Relaxed structures: P63/mmc AlTi4N3(0001) on R-3 CaSnF6(01-12)

4 cells of AlTi4N3(0001) on 1 of CaSnF6(01-12), with [1-100] along [2-1-10]; the film is strained by +0.3% and −1.1% in the plane and +0.4% along its normal. The learned potential PET-MAD placed the film on the substrate, for up to three pairs of terminations. DFT then relaxed up to 6 Å on each side of the interface, with the rest of the substrate held and the rest of the film rigid, and the same atoms of each slab alone.

The interface (4 Al, 5 Ca, 30 F, 12 N, 5 Sn and 16 Ti atoms), relaxed in r2SCAN+rVV10:
72
Lattice="5.1763 0 0 0 5.8886 0 0 0 43.2" pbc="T T F"
F 3.514 5.85 6.515
F 1.763 3.859 7.632
F 1.031 0.696 7.696
Sn 2.648 5.557 8.203
Ca 0.065 2.577 8.319
F 4.184 4.454 8.824
F 3.439 1.381 8.858
F 1.885 5.275 10.013
F 0.814 2.3 10.37
F 4.377 0.304 11.553
F 3.591 3.021 11.561
Sn 0 2.008 12.146
Ca 2.588 4.952 12.146
F 1.595 0.998 12.735
F 0.801 3.715 12.741
F 4.382 1.703 13.931
F 3.382 4.588 14.223
F 1.787 2.576 15.413
F 0.993 5.292 15.419
Ca 0 1.338 16.008
Sn 2.588 4.283 16.008
F 3.389 0.101 16.604
F 4.183 3.274 16.598
F 1.794 3.978 17.793
F 0.794 0.974 18.085
F 3.581 1.678 19.281
F 4.375 4.851 19.275
Sn 0 0.669 19.871
Ca 2.588 3.614 19.871
F 0.735 2.442 20.574
F 1.486 5.42 20.604
F 4.402 0.27 21.629
F 3.259 3.556 21.919
Ca 0.126 4.098 22.485
F 0.777 2.437 23.717
F 1.023 5.524 23.838
Sn 2.327 1.182 24.313
F 4.502 2.651 26.029
F 1.986 4.088 26.002
F 4.495 5.548 26.018
Ti 0.278 1.151 27.232
Ti 2.763 2.578 27.262
Ti 0.217 4.099 27.278
Ti 2.765 5.605 27.264
N 3.662 4.095 28.348
N 3.692 1.15 28.358
N 1.074 2.627 28.379
N 1.075 5.565 28.381
Ti 1.93 1.149 29.585
Ti 4.546 2.62 29.569
Ti 1.945 4.096 29.568
Ti 4.547 5.572 29.57
N 0.224 1.152 30.848
N 2.816 2.624 30.843
N 0.226 4.095 30.845
N 2.817 5.567 30.844
Ti 3.68 1.151 32.089
Ti 1.091 2.623 32.089
Ti 3.68 4.096 32.089
Ti 1.091 5.568 32.089
N 1.961 1.151 33.288
N 4.549 2.623 33.288
N 1.961 4.096 33.288
N 4.549 5.568 33.288
Ti 0.24 1.15 34.444
Ti 2.828 2.622 34.444
Ti 0.24 4.094 34.444
Ti 2.828 5.566 34.444
Al 3.711 1.146 36.669
Al 1.123 2.618 36.669
Al 3.711 4.09 36.669
Al 1.123 5.562 36.669

The strained slab of P63/mmc AlTi4N3(0001) alone (4 Al, 12 N and 16 Ti atoms), relaxed in r2SCAN+rVV10:
32
Lattice="5.1763 0 0 0 5.8886 0 0 0 23.04" pbc="T T F"
Ti 0.227 1.156 6.824
Ti 2.815 2.628 6.824
Ti 0.227 4.1 6.824
Ti 2.815 5.572 6.824
N 3.679 1.156 7.942
N 1.091 2.628 7.942
N 3.679 4.1 7.942
N 1.091 5.572 7.942
Ti 1.959 1.156 9.152
Ti 4.548 2.628 9.152
Ti 1.959 4.1 9.152
Ti 4.548 5.572 9.152
N 0.233 1.156 10.421
N 2.821 2.628 10.421
N 0.233 4.1 10.421
N 2.821 5.572 10.421
Ti 3.681 1.156 11.665
Ti 1.093 2.628 11.665
Ti 3.681 4.101 11.665
Ti 1.093 5.573 11.665
N 1.963 1.156 12.864
N 4.551 2.628 12.864
N 1.963 4.1 12.864
N 4.551 5.572 12.864
Ti 0.241 1.155 14.021
Ti 2.829 2.627 14.021
Ti 0.241 4.099 14.021
Ti 2.829 5.571 14.021
Al 3.713 1.151 16.245
Al 1.124 2.623 16.245
Al 3.713 4.095 16.245
Al 1.124 5.567 16.245
